Relaxed crystal structures

Ga2VO4 (Imma), relaxed in HSE06:
{"group": "Imma", "cell": {"a": 5.746, "b": 6.032, "c": 8.396}, "sites": [["Ga", "4a", 0, 0, 0], ["Ga", "4e", 0, 0.25, 0.6357], ["V", "4c", 0.25, 0.25, 0.25], ["O", "8h", 0, -0.0019, 0.2335], ["O", "8i", 0.2359, 0.25, 0.9993]]}

Ga2VO4 (P4122), relaxed in HSE06:
{"group": "P4_122", "cell": {"a": 5.927, "c": 8.272}, "sites": [["V", "4a", 0, 0.237, 0], ["Ga", "4b", 0.5, 0.2403, 0], ["Ga", "4c", 0.2602, 0.2602, 0.375], ["O", "8d", 0.2658, 0.0047, 1.0054], ["O", "8d", 0.2624, 0.4829, -0.0102]]}
